InSnS (R-3m)

InSnS was derived from InSnTe (R-3m; itself a constructed crystal) by replacing Te by S.

How was it computed?
Structure relaxed by r2SCAN+D3(BJ) in the program VASP. Relaxed separately: rev-vdW-DF2 (Quantum ESPRESSO) and optPBE-vdW (VASP).

Computing times, on virtual CPUs of a shared Intel Xeon server
Method | k-points | One run
r2SCAN+D3(BJ) (VASP) | 10×10×10 | not given
rev-vdW-DF2 (Quantum ESPRESSO) | 10×10×10 | 3.5 min on 16 CPUs
optPBE-vdW (VASP) | 10×10×10 | not given
r2SCAN+rVV10 (VASP) | 10×10×10 | not given
HSE06+D3(BJ) (VASP) | 10×10×10 | not given
One run is the wall time to compute the 6-atom cell from scratch, at fixed geometry with those k-points, plus any analysis of its bands, orbitals and charges, which differs between methods. HSE06+D3(BJ) (VASP) takes its exact exchange from every second k-point along each axis.

The formation energy's elemental references include the S8 molecule. optPBE-vdW is a nonlocal van der Waals functional whose exchange was fitted to molecular dimers. The density of states is a broadened average over interpolated bands, and can be 20% or more from the value at the Fermi level itself.

Where are the atoms?
data_InSnS
_symmetry_space_group_name_H-M 'R-3m'
_symmetry_Int_Tables_number 166
_cell_length_a 4.231
_cell_length_b 4.231
_cell_length_c 33.879
_cell_angle_alpha 90
_cell_angle_beta 90
_cell_angle_gamma 120
loop_
_atom_site_label
_atom_site_fract_x
_atom_site_fract_y
_atom_site_fract_z
In1 0 0 0.233
Sn1 0 0 0.3157
S1 0 0 0.1266

What does the calculation predict?
Formation energy (eV/atom): r2SCAN+D3(BJ) gives −0.381, rev-vdW-DF2 gives −0.294, optPBE-vdW gives −0.317
Volume per atom (Å³): r2SCAN+D3(BJ) gives 29.18, rev-vdW-DF2 gives 29.99, optPBE-vdW gives 31.14
Density of states at E_F (states/eV per atom): r2SCAN+D3(BJ) gives 0.10, rev-vdW-DF2 gives 0.17, optPBE-vdW gives 0.16

It has no band gap in r2SCAN+D3(BJ). It has none in HSE06+D3(BJ) either. Local-orbital LDA in the program SIESTA has no result, as it relaxes the crystal to another structure.